Relaxed structures from a DFT study of one Li atom on free-standing pristine monolayer 1T-PtS2

They can include metastable forms and reference structures, such as a clean host or a free molecule. Learned potentials proposed many of the starting structures, and made any amorphous part.

A slab (LiPt16S32, net moment 1 μB), relaxed in r2SCAN+rVV10:
49
Lattice="14.0943 0 0 -7.0471 12.206 0 0 0 16" pbc="T T F"
S 4.453 2.574 6.01
S 7.904 2.557 6.017
S 6.162 5.536 6.01
S 7.931 8.644 6.033
S -4.402 11.697 6.035
S 6.15 11.706 6.044
S 0.876 2.539 6.06
S 11.472 2.537 6.057
S -0.879 5.6 6.056
S 2.64 5.596 6.058
S 9.693 5.611 6.055
S -2.644 8.647 6.058
S 0.877 8.642 6.056
S 4.406 8.653 6.06
S -0.895 11.686 6.056
S 2.657 11.682 6.056
Pt 2.66 1.534 7.285
Pt 6.172 1.53 7.285
Pt 9.692 1.524 7.287
Pt 13.199 1.527 7.312
Pt -2.644 4.578 7.297
Pt 0.881 4.577 7.305
Pt 4.408 4.575 7.293
Pt 7.927 4.571 7.284
Pt -0.882 7.63 7.308
Pt 2.643 7.628 7.305
Pt 6.17 7.611 7.284
Pt 9.683 7.62 7.305
Pt -2.639 10.691 7.305
Pt 0.88 10.681 7.297
Pt 4.396 10.692 7.312
Pt 7.922 10.683 7.258
S 4.413 0.524 8.537
S 7.929 0.515 8.536
S 2.652 3.564 8.545
S 6.174 3.556 8.53
S 9.685 3.555 8.537
S 4.407 6.601 8.543
S 7.919 6.597 8.537
S 0.839 0.483 8.579
S 11.468 0.5 8.582
S -0.886 3.563 8.552
S -2.647 6.607 8.554
S 0.881 6.612 8.556
S -4.418 9.671 8.55
S -0.879 9.668 8.555
S 2.638 9.666 8.552
S 6.167 9.712 8.58
Li 7.842 10.731 9.99

A slab (LiPt16S32, net moment 1 μB), relaxed in r2SCAN+rVV10:
49
Lattice="14.0943 0 0 -7.0471 12.206 0 0 0 16" pbc="T T F"
S 0.908 2.561 6.008
S 4.472 2.584 5.979
S 7.927 2.585 5.979
S 11.492 2.561 6.008
S -0.847 5.618 6.004
S 2.674 5.617 6.005
S 6.2 5.576 5.979
S 9.726 5.618 6.006
S -2.608 8.667 6.004
S 0.914 8.667 6.004
S 4.439 8.676 6.008
S 7.961 8.676 6.008
S -4.378 11.716 6.008
S -0.847 11.717 6.005
S 2.684 11.716 6.008
S 6.201 11.72 5.997
Pt 2.69 1.555 7.249
Pt 6.2 1.551 7.246
Pt 9.71 1.556 7.249
Pt 4.441 4.598 7.247
Pt 7.959 4.598 7.247
Pt 6.2 7.635 7.249
Pt -0.847 1.551 7.251
Pt -2.611 4.6 7.253
Pt 0.917 4.599 7.253
Pt -4.371 7.649 7.253
Pt 2.677 7.649 7.252
Pt -0.847 7.651 7.254
Pt -6.13 10.701 7.252
Pt -2.607 10.704 7.253
Pt 0.913 10.704 7.252
Pt 4.436 10.701 7.251
S 0.871 0.505 8.541
S 4.447 0.536 8.496
S 7.954 0.536 8.496
S 11.531 0.504 8.541
S -0.847 3.582 8.5
S 2.685 3.586 8.496
S 6.2 3.582 8.496
S 9.715 3.587 8.497
S -2.61 6.633 8.502
S 0.916 6.633 8.502
S 4.439 6.624 8.496
S 7.962 6.624 8.496
S -4.37 9.685 8.5
S -0.847 9.687 8.501
S 2.676 9.685 8.5
S 6.2 9.738 8.541
Li 6.202 11.719 10.021
